Relaxed surfaces of Sb3Ni3Mg8CdTe6 (P3m1)

Miller indices refer to the conventional cell with roughly a = 4.2 Å, c = 31.0 Å. A slab's termination, or an adsorbate's site, needn't be the most stable one. Unless it was free, the lattice is the bulk crystal's, which may come from another functional.

A (0001) slab (2 Cd, 16 Mg, 6 Ni, 6 Sb and 12 Te atoms), relaxed in RPBE with the first 34 atoms held:
42
Lattice="4.3267 0 0 0 7.494 0 0 0 45.9931" pbc="T T F"
Te 2.163 1.249 10.597
Te 0 4.996 10.597
Mg 0 2.498 12.328
Mg 2.163 6.245 12.328
Te 0 0 14.051
Te 2.163 3.747 14.051
Mg 0 2.498 15.78
Mg 2.163 6.245 15.78
Te 2.163 1.249 17.504
Te 0 4.996 17.504
Mg 0 2.498 19.232
Mg 2.163 6.245 19.232
Te 0 0 20.958
Te 2.163 3.747 20.958
Mg 0 2.498 22.683
Mg 2.163 6.245 22.683
Te 2.163 1.249 24.416
Te 0 4.996 24.416
Mg 0 2.498 26.1
Mg 2.163 6.245 26.1
Sb 0 0 28.007
Sb 2.163 3.747 28.007
Ni 0 2.498 28.776
Ni 2.163 6.245 28.776
Mg 2.163 1.249 29.745
Mg 0 4.996 29.745
Sb 0 2.498 31.501
Sb 2.163 6.245 31.501
Ni 2.163 1.249 32.415
Ni 0 4.996 32.415
Mg 0 0 33.306
Mg 2.163 3.747 33.306
Sb 2.163 1.249 35.027
Sb 0 4.996 35.027
Te 0 1.137 6.729
Mg 2.163 0.095 8.055
Mg 0 2.605 9.138
Ni 0 0.033 35.885
Ni 2.163 3.736 35.98
Cd 2.163 6.315 37.146
Cd 0 2.398 37.252
Te 2.163 3.775 38.648

A (0001) slab with H added as an adsorbate (4 Cd, 1 H, 32 Mg, 12 Ni, 12 Sb and 24 Te atoms), relaxed in RPBE with the first 74 atoms held:
85
Lattice="4.3267 7.494 0 -4.3267 7.494 0 0 0 45.9931" pbc="T T F"
Te 0 1.137 5.479
Te 0 8.631 5.479
Mg -2.163 7.589 6.805
Mg 2.163 7.589 6.805
Mg 0 2.605 7.888
Mg 0 10.099 7.888
Te 0 4.996 9.347
Te -2.163 8.743 9.347
Te 2.163 8.743 9.347
Te 0 12.49 9.347
Mg 0 2.498 11.078
Mg -2.163 6.245 11.078
Mg 2.163 6.245 11.078
Mg 0 9.992 11.078
Te 0 0 12.801
Te -2.163 3.747 12.801
Te 2.163 3.747 12.801
Te 0 7.494 12.801
Mg 0 2.498 14.53
Mg -2.163 6.245 14.53
Mg 2.163 6.245 14.53
Mg 0 9.992 14.53
Te 0 4.996 16.254
Te -2.163 8.743 16.254
Te 2.163 8.743 16.254
Te 0 12.49 16.254
Mg 0 2.498 17.982
Mg -2.163 6.245 17.982
Mg 2.163 6.245 17.982
Mg 0 9.992 17.982
Te 0 0 19.708
Te -2.163 3.747 19.708
Te 2.163 3.747 19.708
Te 0 7.494 19.708
Mg 0 2.498 21.433
Mg -2.163 6.245 21.433
Mg 2.163 6.245 21.433
Mg 0 9.992 21.433
Te 0 4.996 23.166
Te -2.163 8.743 23.166
Te 2.163 8.743 23.166
Te 0 12.49 23.166
Mg 0 2.498 24.85
Mg -2.163 6.245 24.85
Mg 2.163 6.245 24.85
Mg 0 9.992 24.85
Sb 0 0 26.757
Sb -2.163 3.747 26.757
Sb 2.163 3.747 26.757
Sb 0 7.494 26.757
Ni 0 2.498 27.526
Ni -2.163 6.245 27.526
Ni 2.163 6.245 27.526
Ni 0 9.992 27.526
Mg 0 4.996 28.495
Mg -2.163 8.743 28.495
Mg 2.163 8.743 28.495
Mg 0 12.49 28.495
Sb 0 2.498 30.251
Sb -2.163 6.245 30.251
Sb 2.163 6.245 30.251
Sb 0 9.992 30.251
Ni 0 4.996 31.165
Ni -2.163 8.743 31.165
Ni 2.163 8.743 31.165
Ni 0 12.49 31.165
Mg 0 0 32.056
Mg -2.163 3.747 32.056
Mg 2.163 3.747 32.056
Mg 0 7.494 32.056
Sb 0 4.996 33.777
Sb -2.163 8.743 33.777
Sb 2.163 8.743 33.777
Sb 0 12.49 33.777
Ni 0.001 7.525 34.633
Ni -0.004 0.03 34.78
Ni -2.145 3.721 34.754
Ni 2.143 3.719 34.754
Cd -2.143 6.325 35.908
Cd 2.141 6.324 35.914
Cd -0.001 9.861 36.023
Cd -0.004 2.371 36.114
H 0.009 0.2 36.354
Te -2.178 3.806 37.412
Te 2.173 3.8 37.41
